Relaxed structures from a DFT study of N2H4 adsorbed on Rh(211)

They can include metastable forms and reference structures, such as a clean host or a free molecule. Learned potentials proposed many of the starting structures, and made any amorphous part.

A slab (H4N2Rh72), relaxed in rev-vdW-DF2 with the first 36 atoms held:
78
Lattice="10.4379 0 0 -2.0876 10.227 0 0 0 25" pbc="T T F"
Rh 9.394 0.852 6
Rh 7.307 2.557 6
Rh 5.219 4.261 6
Rh 3.131 5.966 6
Rh 1.044 7.67 6
Rh -1.044 9.375 6
Rh 3.479 0 6.778
Rh 1.392 1.704 6.778
Rh -0.696 3.409 6.778
Rh 7.654 5.114 6.778
Rh 5.567 6.818 6.778
Rh 3.479 8.523 6.778
Rh 5.915 0.852 7.556
Rh 3.827 2.557 7.556
Rh 1.74 4.261 7.556
Rh -0.348 5.966 7.556
Rh 8.002 7.67 7.556
Rh 5.915 9.375 7.556
Rh 0 0 8.334
Rh 8.35 1.704 8.334
Rh 6.263 3.409 8.334
Rh 4.175 5.114 8.334
Rh 2.088 6.818 8.334
Rh 0 8.523 8.334
Rh 2.436 0.852 9.112
Rh 0.348 2.557 9.112
Rh 8.698 4.261 9.112
Rh 6.611 5.966 9.112
Rh 4.523 7.67 9.112
Rh 2.436 9.375 9.112
Rh 6.959 0 9.89
Rh 4.871 1.704 9.89
Rh 2.783 3.409 9.89
Rh 0.696 5.114 9.89
Rh -1.392 6.818 9.89
Rh 6.959 8.523 9.89
Rh 9.386 0.833 10.656
Rh 7.297 2.543 10.651
Rh 5.2 4.251 10.651
Rh 3.118 5.952 10.658
Rh 1.032 7.657 10.658
Rh -1.055 9.36 10.659
Rh 1.376 1.68 11.401
Rh 9.725 3.386 11.4
Rh 7.634 5.091 11.401
Rh 5.545 6.798 11.399
Rh 3.459 8.501 11.4
Rh 1.375 10.202 11.399
Rh 5.913 0.851 12.175
Rh 3.837 2.544 12.193
Rh 1.741 4.259 12.178
Rh -0.349 5.966 12.178
Rh 7.999 7.674 12.178
Rh 5.895 9.382 12.199
Rh 0 -0.001 13.043
Rh 8.353 1.706 13.028
Rh 6.26 3.411 13.007
Rh 4.173 5.114 13.044
Rh 2.085 6.818 13.049
Rh 0 8.522 13.05
Rh 2.436 0.846 13.697
Rh 0.337 2.548 13.698
Rh 8.69 4.253 13.704
Rh 6.604 5.952 13.698
Rh 4.514 7.655 13.696
Rh 2.425 9.361 13.7
Rh 2.736 3.371 14.415
Rh 0.659 5.067 14.416
Rh 9.007 6.774 14.417
Rh 6.926 8.465 14.413
Rh 4.833 1.72 14.463
Rh 4.892 10.191 14.451
H 6.751 2.852 15.681
N 6.132 2.151 16.136
N 6.935 0.952 16.362
H 7.862 1.189 16.74
H 6.432 0.352 17.023
H 5.767 2.54 17.015

A slab (H4N2Rh72), relaxed in rev-vdW-DF2 with the first 36 atoms held:
78
Lattice="10.4379 0 0 -2.0876 10.227 0 0 0 25" pbc="T T F"
Rh 9.394 0.852 6
Rh 7.307 2.557 6
Rh 5.219 4.261 6
Rh 3.131 5.966 6
Rh 1.044 7.67 6
Rh -1.044 9.375 6
Rh 3.479 0 6.778
Rh 1.392 1.704 6.778
Rh -0.696 3.409 6.778
Rh 7.654 5.114 6.778
Rh 5.567 6.818 6.778
Rh 3.479 8.523 6.778
Rh 5.915 0.852 7.556
Rh 3.827 2.557 7.556
Rh 1.74 4.261 7.556
Rh -0.348 5.966 7.556
Rh 8.002 7.67 7.556
Rh 5.915 9.375 7.556
Rh 0 0 8.334
Rh 8.35 1.704 8.334
Rh 6.263 3.409 8.334
Rh 4.175 5.114 8.334
Rh 2.088 6.818 8.334
Rh 0 8.523 8.334
Rh 2.436 0.852 9.112
Rh 0.348 2.557 9.112
Rh 8.698 4.261 9.112
Rh 6.611 5.966 9.112
Rh 4.523 7.67 9.112
Rh 2.436 9.375 9.112
Rh 6.959 0 9.89
Rh 4.871 1.704 9.89
Rh 2.783 3.409 9.89
Rh 0.696 5.114 9.89
Rh -1.392 6.818 9.89
Rh 6.959 8.523 9.89
Rh 9.383 0.839 10.658
Rh 7.295 2.542 10.659
Rh 5.21 4.242 10.656
Rh 3.122 5.952 10.652
Rh 1.026 7.66 10.651
Rh -1.057 9.362 10.658
Rh 1.372 1.683 11.4
Rh 9.725 3.384 11.399
Rh 7.639 5.089 11.401
Rh 5.55 6.795 11.4
Rh 3.459 8.5 11.4
Rh 1.37 10.208 11.399
Rh 5.911 0.856 12.178
Rh 3.807 2.565 12.2
Rh 1.738 4.26 12.175
Rh -0.338 5.953 12.193
Rh 8.004 7.668 12.178
Rh 5.914 9.375 12.178
Rh 10.435 0 13.049
Rh 8.351 1.704 13.05
Rh 6.263 3.408 13.043
Rh 4.178 5.115 13.03
Rh 2.086 6.82 13.009
Rh -0.002 8.523 13.044
Rh 2.426 0.836 13.696
Rh 0.337 2.543 13.7
Rh 8.698 4.255 13.697
Rh 6.6 5.957 13.698
Rh 4.515 7.662 13.703
Rh 2.43 9.361 13.698
Rh 4.838 1.647 14.414
Rh 2.804 3.372 14.45
Rh 8.999 6.78 14.415
Rh 6.921 8.476 14.416
Rh 4.832 10.183 14.417
Rh 0.657 5.13 14.461
H 2.575 6.237 15.7
N 1.947 5.541 16.148
N 2.733 4.333 16.374
H 3.652 4.554 16.78
H 2.208 3.728 17.013
H 1.577 5.93 17.026

A slab (H4N2Rh72), relaxed in rev-vdW-DF2 with the first 36 atoms held:
78
Lattice="10.4379 0 0 -2.0876 10.227 0 0 0 25" pbc="T T F"
Rh 9.394 0.852 6
Rh 7.307 2.557 6
Rh 5.219 4.261 6
Rh 3.131 5.966 6
Rh 1.044 7.67 6
Rh -1.044 9.375 6
Rh 3.479 0 6.778
Rh 1.392 1.704 6.778
Rh -0.696 3.409 6.778
Rh 7.654 5.114 6.778
Rh 5.567 6.818 6.778
Rh 3.479 8.523 6.778
Rh 5.915 0.852 7.556
Rh 3.827 2.557 7.556
Rh 1.74 4.261 7.556
Rh -0.348 5.966 7.556
Rh 8.002 7.67 7.556
Rh 5.915 9.375 7.556
Rh 0 0 8.334
Rh 8.35 1.704 8.334
Rh 6.263 3.409 8.334
Rh 4.175 5.114 8.334
Rh 2.088 6.818 8.334
Rh 0 8.523 8.334
Rh 2.436 0.852 9.112
Rh 0.348 2.557 9.112
Rh 8.698 4.261 9.112
Rh 6.611 5.966 9.112
Rh 4.523 7.67 9.112
Rh 2.436 9.375 9.112
Rh 6.959 0 9.89
Rh 4.871 1.704 9.89
Rh 2.783 3.409 9.89
Rh 0.696 5.114 9.89
Rh -1.392 6.818 9.89
Rh 6.959 8.523 9.89
Rh 9.382 0.838 10.659
Rh 7.296 2.543 10.658
Rh 5.209 4.246 10.658
Rh 3.125 5.946 10.651
Rh 1.032 7.658 10.651
Rh -1.06 9.363 10.656
Rh 1.371 1.685 11.401
Rh 9.721 3.387 11.399
Rh 7.637 5.09 11.4
Rh 5.552 6.793 11.399
Rh 3.461 8.498 11.401
Rh 1.372 10.206 11.4
Rh 5.916 0.851 12.178
Rh 3.825 2.558 12.178
Rh 1.725 4.268 12.193
Rh -0.349 5.964 12.175
Rh 8.014 7.652 12.199
Rh 5.919 9.372 12.178
Rh -0.001 0 13.043
Rh 6.263 3.406 13.049
Rh 4.177 5.112 13.044
Rh 2.09 6.816 13.008
Rh 0.001 8.526 13.029
Rh 8.35 1.705 13.05
Rh 2.429 0.84 13.698
Rh 0.342 2.557 13.697
Rh 8.687 4.248 13.699
Rh 6.598 5.953 13.696
Rh 4.511 7.662 13.698
Rh 2.429 9.366 13.703
Rh 4.833 1.659 14.417
Rh 2.756 3.355 14.415
Rh 9.006 6.831 14.45
Rh 6.91 8.479 14.414
Rh 4.835 10.18 14.417
Rh 0.719 5.079 14.462
H 1.432 7.184 15.688
N 0.873 6.434 16.141
N -0.465 6.973 16.367
H -0.424 7.923 16.759
H 1.328 6.154 17.02
H -0.952 6.349 17.017

A slab (H4N2Rh72), relaxed in rev-vdW-DF2 with the first 36 atoms held:
78
Lattice="10.4379 0 0 -2.0876 10.227 0 0 0 25" pbc="T T F"
Rh 9.394 0.852 6
Rh 7.307 2.557 6
Rh 5.219 4.261 6
Rh 3.131 5.966 6
Rh 1.044 7.67 6
Rh -1.044 9.375 6
Rh 3.479 0 6.778
Rh 1.392 1.704 6.778
Rh -0.696 3.409 6.778
Rh 7.654 5.114 6.778
Rh 5.567 6.818 6.778
Rh 3.479 8.523 6.778
Rh 5.915 0.852 7.556
Rh 3.827 2.557 7.556
Rh 1.74 4.261 7.556
Rh -0.348 5.966 7.556
Rh 8.002 7.67 7.556
Rh 5.915 9.375 7.556
Rh 0 0 8.334
Rh 8.35 1.704 8.334
Rh 6.263 3.409 8.334
Rh 4.175 5.114 8.334
Rh 2.088 6.818 8.334
Rh 0 8.523 8.334
Rh 2.436 0.852 9.112
Rh 0.348 2.557 9.112
Rh 8.698 4.261 9.112
Rh 6.611 5.966 9.112
Rh 4.523 7.67 9.112
Rh 2.436 9.375 9.112
Rh 6.959 0 9.89
Rh 4.871 1.704 9.89
Rh 2.783 3.409 9.89
Rh 0.696 5.114 9.89
Rh -1.392 6.818 9.89
Rh 6.959 8.523 9.89
Rh 9.385 0.84 10.652
Rh 7.296 2.544 10.655
Rh 5.212 4.253 10.654
Rh 3.122 5.951 10.655
Rh 1.034 7.659 10.654
Rh -1.052 9.364 10.655
Rh 1.377 1.674 11.414
Rh 9.724 3.383 11.394
Rh 7.635 5.089 11.395
Rh 5.546 6.795 11.395
Rh 3.458 8.499 11.394
Rh 1.363 10.209 11.413
Rh 5.911 0.85 12.172
Rh 3.813 2.539 12.187
Rh 1.739 4.256 12.172
Rh -0.349 5.962 12.175
Rh 7.998 7.666 12.175
Rh 5.914 9.372 12.176
Rh 8.348 1.705 13.04
Rh 6.259 3.407 13.037
Rh 4.174 5.109 13.039
Rh 2.089 6.814 13.042
Rh -0.004 8.501 13.015
Rh 8.332 10.22 13.018
Rh 0.339 2.557 13.693
Rh 8.692 4.25 13.694
Rh 6.6 5.953 13.695
Rh 4.516 7.661 13.696
Rh 2.439 9.366 13.691
Rh 2.415 0.821 13.805
Rh 4.861 1.676 14.414
Rh 2.756 3.391 14.413
Rh 0.659 5.077 14.414
Rh 9.007 6.774 14.411
Rh 6.928 8.476 14.413
Rh 4.843 10.185 14.414
H -1.1 10.015 15.707
N 1.932 0.2 15.781
H 0.604 8.592 15.912
H 1.856 1.024 16.387
H 1.645 9.779 16.356
N 0.671 9.46 16.471
